Relaxed surfaces of MnGeCo2 (P4/mmm)

Miller indices refer to the conventional cell with roughly a = 4.0 Å, c = 2.9 Å. A slab's termination, or an adsorbate's site, needn't be the most stable one. Unless it was free, the lattice is the bulk crystal's, which may come from another functional.

A (111) slab (10 Co, 5 Ge and 5 Mn atoms, net moment 29 μB), relaxed in r2SCAN:
20
Lattice="4.9427 0 0 1.7787 4.6115 0 0 0 22.4173" pbc="T T F"
Ge 1.693 1.161 7.085
Mn 4.887 3.353 7.13
Co 4.126 1.014 7.167
Co 2.431 3.484 7.167
Mn 3.164 2.171 9.15
Co 5.631 2.154 9.169
Co 4.036 4.478 9.169
Ge 6.526 4.477 9.205
Mn 1.385 0.95 11.209
Co 3.857 0.95 11.209
Co 2.275 3.256 11.209
Ge 4.746 3.256 11.209
Ge 2.966 2.035 13.212
Co 5.456 2.034 13.249
Co 3.861 4.358 13.249
Mn 6.328 4.342 13.267
Ge 1.077 0.739 15.333
Co 3.587 0.886 15.25
Co 2.118 3.028 15.25
Mn 4.605 3.16 15.287

A (111) slab with O added as an adsorbate (30 Co, 15 Ge, 15 Mn and 1 O atoms, net moment 85.1 μB), relaxed in r2SCAN with the first 36 atoms held:
61
Lattice="6.7214 4.6115 0 -1.3852 9.223 0 0 0 22.4173" pbc="T T F"
Ge 1.693 1.161 5.835
Ge 3.472 5.773 5.835
Ge 5.25 10.385 5.835
Mn -0.056 3.353 5.88
Mn 4.887 3.353 5.88
Co 2.431 3.484 5.917
Co 0.962 5.626 5.917
Co 5.905 5.626 5.917
Mn 1.723 7.964 5.88
Co -0.733 8.096 5.917
Co 4.21 8.096 5.917
Co 2.741 10.237 5.917
Co 0.688 2.154 7.919
Mn 3.164 2.171 7.9
Co 4.036 4.478 7.919
Mn 0 6.782 7.9
Co 2.467 6.766 7.919
Mn 4.942 6.782 7.9
Co 0.872 9.09 7.919
Co 5.815 9.09 7.919
Co 4.245 11.377 7.919
Ge 1.583 4.477 7.955
Ge 6.526 4.477 7.955
Ge 3.362 9.089 7.955
Mn 1.385 0.95 9.959
Ge -0.197 3.256 9.959
Co 2.275 3.256 9.959
Ge 4.746 3.256 9.959
Co 0.693 5.562 9.959
Mn 3.164 5.562 9.959
Co 5.635 5.562 9.959
Co -0.889 7.868 9.959
Ge 1.582 7.868 9.959
Co 4.053 7.868 9.959
Co 2.471 10.173 9.959
Mn 4.943 10.173 9.959
Ge 2.951 2.025 11.938
Co 0.501 2.033 12.001
Mn 1.386 4.338 12.024
Co 3.859 4.343 12.01
Mn 6.312 4.331 12.014
Ge -0.202 6.641 11.951
Ge 4.738 6.645 11.951
Co 2.288 6.652 11.994
Co 0.692 8.959 12.001
Mn 3.161 8.955 12.024
Co 5.644 8.964 11.994
Co 4.056 11.26 12.01
Ge 1.041 0.714 14.042
Co 2.175 3.004 13.986
Mn -0.3 3.173 14.044
Co 0.44 5.517 13.982
Co 5.358 5.513 13.976
Co -1.035 7.627 13.976
Co 3.92 7.648 13.982
Mn 1.467 7.802 14.044
Co 2.2 10.172 13.986
Mn 4.655 3.194 14.106
Ge 2.853 5.363 14.065
Ge 4.645 9.955 14.065
O 3.468 2.379 15.214

A (111) slab (30 Co, 15 Ge and 15 Mn atoms, net moment 87 μB), relaxed in r2SCAN with the first 36 atoms held:
60
Lattice="6.7214 4.6115 0 -1.3852 9.223 0 0 0 22.4173" pbc="T T F"
Ge 1.693 1.161 5.835
Ge 3.472 5.773 5.835
Ge 5.25 10.385 5.835
Mn -0.056 3.353 5.88
Mn 4.887 3.353 5.88
Co 2.431 3.484 5.917
Co 0.962 5.626 5.917
Co 5.905 5.626 5.917
Mn 1.723 7.964 5.88
Co -0.733 8.096 5.917
Co 4.21 8.096 5.917
Co 2.741 10.237 5.917
Co 0.688 2.154 7.919
Mn 3.164 2.171 7.9
Co 4.036 4.478 7.919
Mn 0 6.782 7.9
Co 2.467 6.766 7.919
Mn 4.942 6.782 7.9
Co 0.872 9.09 7.919
Co 5.815 9.09 7.919
Co 4.245 11.377 7.919
Ge 1.583 4.477 7.955
Ge 6.526 4.477 7.955
Ge 3.362 9.089 7.955
Mn 1.385 0.95 9.959
Ge -0.197 3.256 9.959
Co 2.275 3.256 9.959
Ge 4.746 3.256 9.959
Co 0.693 5.562 9.959
Mn 3.164 5.562 9.959
Co 5.635 5.562 9.959
Co -0.889 7.868 9.959
Ge 1.582 7.868 9.959
Co 4.053 7.868 9.959
Co 2.471 10.173 9.959
Mn 4.943 10.173 9.959
Co 0.509 2.035 11.998
Ge 2.963 2.033 11.961
Mn 1.386 4.341 12.017
Mn 6.328 4.342 12.017
Co 3.861 4.355 11.997
Ge -0.2 6.644 11.961
Co 2.289 6.646 11.997
Ge 4.742 6.645 11.961
Co 0.696 8.966 11.998
Mn 3.164 8.953 12.017
Co 5.639 8.967 11.997
Co 4.068 11.258 11.997
Co 2.12 3.028 14
Mn -0.337 3.159 14.038
Mn 4.606 3.16 14.036
Co 0.426 5.497 14
Co 5.366 5.499 13.999
Co -1.045 7.639 13.999
Co 3.897 7.642 14
Mn 1.441 7.772 14.038
Co 2.203 10.111 14
Ge 1.075 0.738 14.083
Ge 2.857 5.351 14.083
Ge 4.635 9.963 14.083
